Relaxed structures from a DFT study of the reaction Sc (adatom) + In (top layer) → Sc (top layer) + In (adatom) (an adatom's exchange into the top layer) on clean InN(10-10)

They can include metastable forms and reference structures, such as a clean host or a free molecule. Learned potentials proposed many of the starting structures, and made any amorphous part.

A slab (H16In48N48Sc, net moment 1 μB), relaxed in r2SCAN+rVV10 with the first 48 atoms held:
113
Lattice="14.1508 0 0 0 11.4112 0 0 0 22.5" pbc="T T F"
H 0 5.147 6
H 3.538 5.147 6
H 7.075 5.147 6
H 10.613 5.147 6
H 0 10.852 6
H 3.538 10.852 6
H 7.075 10.852 6
H 10.613 10.852 6
H 0 2.487 6.701
H 3.538 2.487 6.701
H 7.075 2.487 6.701
H 10.613 2.487 6.701
H 0 8.193 6.701
H 3.538 8.193 6.701
H 7.075 8.193 6.701
H 10.613 8.193 6.701
In 0 0 7.658
In 3.538 0 7.658
In 7.075 0 7.658
In 10.613 0 7.658
N 0 2.165 7.658
N 3.538 2.165 7.658
N 7.075 2.165 7.658
N 10.613 2.165 7.658
In 0 5.706 7.658
In 3.538 5.706 7.658
In 7.075 5.706 7.658
In 10.613 5.706 7.658
N 0 7.87 7.658
N 3.538 7.87 7.658
N 7.075 7.87 7.658
N 10.613 7.87 7.658
In 1.769 2.853 8.68
In 5.307 2.853 8.68
In 8.844 2.853 8.68
In 12.382 2.853 8.68
N 1.769 5.018 8.68
N 5.307 5.018 8.68
N 8.844 5.018 8.68
N 12.382 5.018 8.68
In 1.769 8.558 8.68
In 5.307 8.558 8.68
In 8.844 8.558 8.68
In 12.382 8.558 8.68
N 1.769 10.723 8.68
N 5.307 10.723 8.68
N 8.844 10.723 8.68
N 12.382 10.723 8.68
N 1.764 2.125 10.699
N 5.288 2.134 10.705
N 8.852 2.126 10.699
N 12.398 2.137 10.709
In 1.77 5.668 10.728
In 5.305 5.669 10.721
In 8.848 5.667 10.732
In 12.379 5.657 10.741
N 1.787 7.843 10.708
N 5.306 7.839 10.702
N 8.83 7.843 10.71
N 12.383 7.836 10.708
In 1.766 11.354 10.733
In 5.301 11.363 10.731
In 8.849 11.355 10.735
In 12.386 11.363 10.735
In 3.512 2.842 11.711
In 7.074 2.82 11.675
In 10.62 2.845 11.689
In 0.02 2.861 11.719
N 7.065 4.977 11.749
In 0.012 8.53 11.706
In 3.56 8.545 11.745
In 10.608 8.549 11.698
In 7.051 8.569 11.726
N 0.004 5.016 11.766
N 3.55 4.998 11.759
N 10.606 5 11.781
N 0 10.688 11.761
N 3.534 10.701 11.756
N 7.074 10.721 11.757
N 10.617 10.704 11.765
N 3.493 2.144 13.793
N 7.086 2.106 13.771
N 10.608 2.114 13.776
N 0.043 2.153 13.792
In 3.457 5.655 13.831
In 7.105 5.697 13.793
N 0.034 7.8 13.808
N 3.534 7.815 13.816
N 7.044 7.839 13.785
N 10.618 7.822 13.787
In 14.135 11.397 13.847
In 0.041 5.624 13.893
In 10.616 5.671 13.9
In 7.061 11.333 13.88
In 3.57 11.365 13.851
In 10.609 11.363 13.881
In 5.302 2.931 14.494
In 8.847 3.004 14.538
In 12.388 2.995 14.514
In 8.83 8.695 14.539
In 12.401 8.699 14.535
In 1.785 8.769 14.544
N 1.783 4.722 14.692
Sc 1.766 2.788 14.762
N 5.301 4.993 14.829
N 8.815 5.029 14.838
N 12.394 5.015 14.825
N 5.3 10.695 14.8
N 8.843 10.719 14.82
N 12.389 10.723 14.811
N 1.768 10.801 14.822
In 5.296 8.619 14.896
In 5.421 6.085 16.738
